Relaxed structures from a DFT study of Mo(cyclo[CCHCHCHCHCH])(C6H6) adsorbed on Mo(321)

They can include metastable forms and reference structures, such as a clean host or a free molecule. Learned potentials proposed many of the starting structures, and made any amorphous part.

A slab (C12H11Mo100), relaxed in rev-vdW-DF2 with the first 45 atoms held:
123
Lattice="13.6343 0 0 -5.9991 12.2436 0 0 0 25" pbc="T T F"
Mo 0 0 6
Mo 2.363 1.36 6
Mo 4.727 2.721 6
Mo 7.09 4.081 6
Mo 9.453 5.442 6
Mo -1.818 6.802 6
Mo 0.545 8.162 6
Mo 2.909 9.523 6
Mo 5.272 10.883 6
Mo 9.271 0.291 6.841
Mo 11.635 1.652 6.841
Mo 0.364 3.012 6.841
Mo 2.727 4.373 6.841
Mo 5.09 5.733 6.841
Mo 7.453 7.093 6.841
Mo -3.818 8.454 6.841
Mo -1.454 9.814 6.841
Mo 0.909 11.175 6.841
Mo 4.908 0.583 7.683
Mo 7.272 1.943 7.683
Mo 9.635 3.304 7.683
Mo -1.636 4.664 7.683
Mo 0.727 6.025 7.683
Mo 3.09 7.385 7.683
Mo 5.454 8.745 7.683
Mo 7.817 10.106 7.683
Mo -3.454 11.466 7.683
Mo 0.545 0.875 8.525
Mo 2.909 2.235 8.525
Mo 5.272 3.595 8.525
Mo 7.635 4.956 8.525
Mo 9.998 6.316 8.525
Mo -1.272 7.677 8.525
Mo 1.091 9.037 8.525
Mo 3.454 10.397 8.525
Mo 5.817 11.758 8.525
Mo 9.817 1.166 9.366
Mo 12.18 2.526 9.366
Mo 0.909 3.887 9.366
Mo 3.272 5.247 9.366
Mo 5.636 6.608 9.366
Mo 7.999 7.968 9.366
Mo -3.272 9.328 9.366
Mo -0.909 10.689 9.366
Mo 1.454 12.049 9.366
Mo 3.097 0.111 10.206
Mo 5.465 1.484 10.221
Mo 7.826 2.846 10.222
Mo 10.174 4.183 10.2
Mo -1.084 5.553 10.217
Mo 1.28 6.915 10.233
Mo 3.638 8.266 10.222
Mo 6.008 9.634 10.206
Mo -5.27 10.992 10.206
Mo 12.396 0.419 11.066
Mo 1.122 1.773 11.056
Mo 3.486 3.145 11.059
Mo 5.859 4.507 11.082
Mo 8.211 5.866 11.073
Mo -3.071 7.228 11.092
Mo -0.694 8.579 11.085
Mo 1.659 9.938 11.072
Mo 4.033 11.298 11.053
Mo 8.015 0.702 11.886
Mo 10.367 2.051 11.883
Mo -0.903 3.399 11.885
Mo 1.465 4.758 11.857
Mo 3.832 6.153 11.918
Mo 6.227 7.502 11.921
Mo 8.589 8.878 11.919
Mo -2.693 10.255 11.9
Mo -0.345 11.604 11.889
Mo 10.734 5.039 12.67
Mo 3.623 1.01 12.763
Mo 6.009 2.338 12.753
Mo -0.527 6.406 12.777
Mo 1.83 7.784 12.834
Mo 4.218 9.163 12.752
Mo 6.563 10.511 12.756
Mo -4.725 11.854 12.754
Mo 8.369 3.714 12.856
Mo 12.906 1.272 13.486
Mo 1.634 2.605 13.46
Mo 3.976 3.98 13.5
Mo 6.317 5.36 13.512
Mo -0.186 9.369 13.547
Mo 2.205 10.786 13.451
Mo 4.536 12.148 13.479
Mo 8.808 6.719 13.623
Mo -2.5 8.088 13.601
Mo 6.161 0.166 14.21
Mo 8.505 1.422 14.228
Mo 6.7 8.384 14.23
Mo -4.558 9.712 14.236
Mo -2.195 11.085 14.209
Mo 10.951 2.957 14.282
Mo -0.383 4.286 14.292
Mo 2.081 5.513 14.308
Mo 4.376 7.029 14.261
C 8.015 4.781 15.126
Mo -2.587 5.709 15.151
C 0.992 8.409 15.229
C -0.401 7.878 15.324
C 8.729 3.48 15.373
C -0.6 6.39 15.427
H 6.935 4.712 15.481
C 2.105 7.456 15.577
C 8.722 5.958 15.729
H 8.116 6.902 15.735
H 7.988 2.737 15.819
H 1.141 9.367 15.763
H 3.036 7.976 15.911
C 0.476 5.66 16.12
H -1.002 8.385 16.096
C 9.993 3.6 16.178
C 1.757 6.277 16.345
H 10.429 2.624 16.497
H 0.224 4.796 16.756
C 9.576 5.883 16.89
C 10.26 4.676 17.101
H 2.449 5.873 17.087
H 9.676 6.744 17.553
H 10.923 4.519 17.953

A slab (C12H11Mo100), relaxed in rev-vdW-DF2 with the first 45 atoms held:
123
Lattice="13.6343 0 0 -5.9991 12.2436 0 0 0 25" pbc="T T F"
Mo 0 0 6
Mo 2.363 1.36 6
Mo 4.727 2.721 6
Mo 7.09 4.081 6
Mo 9.453 5.442 6
Mo -1.818 6.802 6
Mo 0.545 8.162 6
Mo 2.909 9.523 6
Mo 5.272 10.883 6
Mo 9.271 0.291 6.841
Mo 11.635 1.652 6.841
Mo 0.364 3.012 6.841
Mo 2.727 4.373 6.841
Mo 5.09 5.733 6.841
Mo 7.453 7.093 6.841
Mo -3.818 8.454 6.841
Mo -1.454 9.814 6.841
Mo 0.909 11.175 6.841
Mo 4.908 0.583 7.683
Mo 7.272 1.943 7.683
Mo 9.635 3.304 7.683
Mo -1.636 4.664 7.683
Mo 0.727 6.025 7.683
Mo 3.09 7.385 7.683
Mo 5.454 8.745 7.683
Mo 7.817 10.106 7.683
Mo -3.454 11.466 7.683
Mo 0.545 0.875 8.525
Mo 2.909 2.235 8.525
Mo 5.272 3.595 8.525
Mo 7.635 4.956 8.525
Mo 9.998 6.316 8.525
Mo -1.272 7.677 8.525
Mo 1.091 9.037 8.525
Mo 3.454 10.397 8.525
Mo 5.817 11.758 8.525
Mo 9.817 1.166 9.366
Mo 12.18 2.526 9.366
Mo 0.909 3.887 9.366
Mo 3.272 5.247 9.366
Mo 5.636 6.608 9.366
Mo 7.999 7.968 9.366
Mo -3.272 9.328 9.366
Mo -0.909 10.689 9.366
Mo 1.454 12.049 9.366
Mo 3.086 0.112 10.225
Mo 5.456 1.476 10.218
Mo 7.822 2.836 10.219
Mo 10.186 4.198 10.208
Mo -1.085 5.55 10.223
Mo 1.273 6.913 10.217
Mo 3.635 8.274 10.216
Mo 6.007 9.634 10.197
Mo -5.258 11.001 10.215
Mo 12.389 0.423 11.048
Mo 4.021 11.294 11.04
Mo 1.101 1.774 11.091
Mo 3.479 3.132 11.069
Mo 5.84 4.495 11.067
Mo 8.215 5.87 11.08
Mo -3.053 7.23 11.068
Mo -0.697 8.586 11.063
Mo 1.664 9.94 11.066
Mo 8.011 0.69 11.88
Mo 10.364 2.05 11.869
Mo -0.904 3.45 11.924
Mo 1.481 4.79 11.909
Mo 3.819 6.136 11.883
Mo 6.169 7.495 11.86
Mo 8.563 8.87 11.922
Mo -2.701 10.239 11.909
Mo -0.351 11.599 11.907
Mo 8.382 3.69 12.749
Mo 4.184 9.147 12.739
Mo 6.521 10.5 12.655
Mo 3.638 0.975 12.784
Mo 6.028 2.336 12.77
Mo 10.72 5.063 12.798
Mo -0.533 6.424 12.796
Mo 1.837 7.767 12.776
Mo -4.742 11.86 12.885
Mo 1.644 2.626 13.479
Mo 3.978 3.965 13.481
Mo 6.332 5.348 13.458
Mo 8.687 6.704 13.488
Mo -2.545 8.029 13.487
Mo -0.216 9.4 13.483
Mo 2.142 10.774 13.453
Mo 12.896 1.232 13.602
Mo 4.551 12.188 13.587
Mo 6.198 0.17 14.241
Mo 2.033 5.609 14.243
Mo 8.552 1.453 14.296
Mo 10.86 3.077 14.29
Mo -0.328 4.26 14.258
Mo 4.377 6.992 14.267
Mo 6.645 8.359 14.313
Mo -4.441 9.722 14.287
Mo -2.146 11.036 14.26
Mo 6.865 11.021 15.16
C 11.803 0.567 15.6
C 10.315 0.691 15.832
C 12.634 1.721 15.881
H 0.055 1.553 16.132
C 9.808 2.039 16.213
C 12.079 3.028 16.26
C 5.699 8.059 16.341
C 7.123 7.847 16.395
H 9.034 8.914 16.435
C 7.931 9.081 16.396
H 4.189 9.649 16.381
H 3.884 12.096 16.394
C 10.679 3.127 16.544
C 5.255 9.445 16.512
H 8.785 2.101 16.636
H 5.004 7.246 16.634
H -0.875 3.772 16.712
H 7.569 6.885 16.652
H 10.264 4.035 16.986
C 7.453 10.227 17.169
C 6.048 10.383 17.231
H 8.151 10.864 17.714
H 5.586 11.204 17.779

A slab (C12H11Mo100), relaxed in rev-vdW-DF2 with the first 45 atoms held:
123
Lattice="13.6343 0 0 -5.9991 12.2436 0 0 0 25" pbc="T T F"
Mo 0 0 6
Mo 2.363 1.36 6
Mo 4.727 2.721 6
Mo 7.09 4.081 6
Mo 9.453 5.442 6
Mo -1.818 6.802 6
Mo 0.545 8.162 6
Mo 2.909 9.523 6
Mo 5.272 10.883 6
Mo 9.271 0.291 6.841
Mo 11.635 1.652 6.841
Mo 0.364 3.012 6.841
Mo 2.727 4.373 6.841
Mo 5.09 5.733 6.841
Mo 7.453 7.093 6.841
Mo -3.818 8.454 6.841
Mo -1.454 9.814 6.841
Mo 0.909 11.175 6.841
Mo 4.908 0.583 7.683
Mo 7.272 1.943 7.683
Mo 9.635 3.304 7.683
Mo -1.636 4.664 7.683
Mo 0.727 6.025 7.683
Mo 3.09 7.385 7.683
Mo 5.454 8.745 7.683
Mo 7.817 10.106 7.683
Mo -3.454 11.466 7.683
Mo 0.545 0.875 8.525
Mo 2.909 2.235 8.525
Mo 5.272 3.595 8.525
Mo 7.635 4.956 8.525
Mo 9.998 6.316 8.525
Mo -1.272 7.677 8.525
Mo 1.091 9.037 8.525
Mo 3.454 10.397 8.525
Mo 5.817 11.758 8.525
Mo 9.817 1.166 9.366
Mo 12.18 2.526 9.366
Mo 0.909 3.887 9.366
Mo 3.272 5.247 9.366
Mo 5.636 6.608 9.366
Mo 7.999 7.968 9.366
Mo -3.272 9.328 9.366
Mo -0.909 10.689 9.366
Mo 1.454 12.049 9.366
Mo 3.099 0.118 10.216
Mo 5.459 1.482 10.221
Mo 7.817 2.838 10.211
Mo 10.189 4.188 10.224
Mo -1.086 5.551 10.223
Mo 1.276 6.919 10.218
Mo 3.641 8.268 10.206
Mo 6.006 9.624 10.213
Mo -5.261 11.004 10.21
Mo 12.37 0.411 11.044
Mo 4.014 11.296 11.029
Mo 1.102 1.784 11.093
Mo 3.477 3.143 11.076
Mo 5.85 4.505 11.079
Mo 8.215 5.859 11.067
Mo -3.059 7.225 11.064
Mo -0.698 8.582 11.065
Mo 1.662 9.948 11.074
Mo 8.014 0.705 11.91
Mo 10.382 2.073 11.861
Mo -0.901 3.436 11.926
Mo 1.472 4.795 11.908
Mo 3.825 6.141 11.867
Mo 6.187 7.487 11.903
Mo 8.553 8.855 11.921
Mo -2.699 10.233 11.904
Mo -0.339 11.593 11.907
Mo 4.163 9.14 12.723
Mo 6.575 10.494 12.723
Mo 3.643 0.995 12.781
Mo 6.016 2.351 12.773
Mo 8.402 3.68 12.784
Mo 10.73 5.109 12.795
Mo -0.539 6.421 12.793
Mo 1.829 7.774 12.754
Mo -4.719 11.858 12.752
Mo 1.641 2.604 13.5
Mo 3.979 4.01 13.484
Mo 6.354 5.36 13.48
Mo 8.709 6.681 13.494
Mo -2.569 8.059 13.488
Mo -0.208 9.4 13.481
Mo 2.174 10.75 13.536
Mo 4.521 12.13 13.5
Mo 12.923 1.213 13.597
Mo 6.18 0.151 14.239
Mo -0.36 4.23 14.243
Mo 2.015 5.625 14.21
Mo -4.51 9.687 14.216
Mo -2.165 11.045 14.232
Mo 8.483 1.531 14.259
Mo 10.863 2.911 14.28
Mo 4.379 7.119 14.349
Mo 6.702 8.382 14.369
Mo 4.842 10.232 15.193
C 11.592 0.13 15.461
C 13.003 0.42 15.693
H 7.718 11.842 15.788
C -0.172 1.758 15.898
C 10.645 1.167 15.967
C -1.157 2.829 16.143
H 3.225 7.301 16.075
H 0.863 1.916 16.225
C 3.986 8.134 16.238
H 9.666 0.819 16.349
C 11.115 2.435 16.437
C 5.42 7.746 16.38
H -0.794 3.728 16.672
C 6.244 8.932 16.706
C 3.409 9.335 16.777
H 2.325 9.462 16.769
H 5.695 6.808 16.883
H 7.324 8.786 16.868
H 10.473 3.08 17.043
C 5.662 10.065 17.358
C 4.259 10.257 17.436
H 6.327 10.832 17.756
H 3.849 11.134 17.936

A slab (C12H11Mo100), relaxed in rev-vdW-DF2 with the first 45 atoms held:
123
Lattice="13.6343 0 0 -5.9991 12.2436 0 0 0 25" pbc="T T F"
Mo 0 0 6
Mo 2.363 1.36 6
Mo 4.727 2.721 6
Mo 7.09 4.081 6
Mo 9.453 5.442 6
Mo -1.818 6.802 6
Mo 0.545 8.162 6
Mo 2.909 9.523 6
Mo 5.272 10.883 6
Mo 9.271 0.291 6.841
Mo 11.635 1.652 6.841
Mo 0.364 3.012 6.841
Mo 2.727 4.373 6.841
Mo 5.09 5.733 6.841
Mo 7.453 7.093 6.841
Mo -3.818 8.454 6.841
Mo -1.454 9.814 6.841
Mo 0.909 11.175 6.841
Mo 4.908 0.583 7.683
Mo 7.272 1.943 7.683
Mo 9.635 3.304 7.683
Mo -1.636 4.664 7.683
Mo 0.727 6.025 7.683
Mo 3.09 7.385 7.683
Mo 5.454 8.745 7.683
Mo 7.817 10.106 7.683
Mo -3.454 11.466 7.683
Mo 0.545 0.875 8.525
Mo 2.909 2.235 8.525
Mo 5.272 3.595 8.525
Mo 7.635 4.956 8.525
Mo 9.998 6.316 8.525
Mo -1.272 7.677 8.525
Mo 1.091 9.037 8.525
Mo 3.454 10.397 8.525
Mo 5.817 11.758 8.525
Mo 9.817 1.166 9.366
Mo 12.18 2.526 9.366
Mo 0.909 3.887 9.366
Mo 3.272 5.247 9.366
Mo 5.636 6.608 9.366
Mo 7.999 7.968 9.366
Mo -3.272 9.328 9.366
Mo -0.909 10.689 9.366
Mo 1.454 12.049 9.366
Mo 3.099 0.108 10.222
Mo 5.46 1.476 10.219
Mo 7.821 2.823 10.201
Mo 10.189 4.186 10.212
Mo -1.082 5.561 10.213
Mo 1.284 6.92 10.217
Mo 3.643 8.283 10.22
Mo 6 9.639 10.209
Mo -5.26 10.99 10.22
Mo 8.197 5.852 11.033
Mo -3.081 7.217 11.043
Mo 12.398 0.416 11.076
Mo 1.123 1.781 11.069
Mo 3.484 3.14 11.064
Mo 5.848 4.506 11.076
Mo -0.717 8.585 11.095
Mo 1.661 9.946 11.075
Mo 4.03 11.31 11.079
Mo 8.018 0.707 11.879
Mo 10.385 2.061 11.91
Mo -0.884 3.419 11.909
Mo 1.486 4.794 11.905
Mo 3.85 6.151 11.911
Mo 6.196 7.503 11.908
Mo 8.566 8.873 11.858
Mo -2.717 10.237 11.93
Mo -0.338 11.594 11.914
Mo 8.341 3.702 12.715
Mo 10.739 5.051 12.745
Mo 3.648 0.982 12.794
Mo 6.005 2.335 12.758
Mo -0.542 6.415 12.753
Mo 1.828 7.792 12.778
Mo 4.198 9.16 12.775
Mo 6.588 10.487 12.78
Mo -4.717 11.912 12.793
Mo 12.9 1.239 13.497
Mo 1.616 2.619 13.487
Mo 3.985 3.961 13.475
Mo 8.694 6.682 13.499
Mo -0.176 9.407 13.502
Mo 2.165 10.792 13.489
Mo 4.511 12.167 13.496
Mo 6.366 5.308 13.554
Mo -2.525 8.008 13.604
Mo 6.19 0.179 14.219
Mo -0.355 4.233 14.234
Mo 2.005 5.597 14.228
Mo 4.369 6.959 14.236
Mo 8.556 1.622 14.261
Mo 10.944 3.001 14.286
Mo 6.668 8.337 14.253
Mo -4.585 9.714 14.27
Mo -2.171 11.039 14.25
Mo 8.981 4.747 15.33
C 9.721 6.912 15.469
C -2.501 7.196 15.709
H -1.798 6.364 15.799
C 8.782 7.976 15.937
C -2.028 8.525 15.924
C -2.998 9.611 16.148
H 6.26 3.604 16.223
H 7.881 1.691 16.265
H 7.793 7.646 16.315
H -0.993 8.671 16.251
C 8.266 2.748 16.386
C -4.369 9.236 16.423
C 7.29 3.788 16.536
H 10.381 2.194 16.69
C 9.647 3.014 16.728
H -2.628 10.509 16.675
H 8.621 9.89 17.016
C 7.645 4.996 17.206
C 9.993 4.25 17.358
H 6.889 5.767 17.354
H 11.027 4.444 17.641
C 8.978 5.205 17.625
H 9.254 6.155 18.081
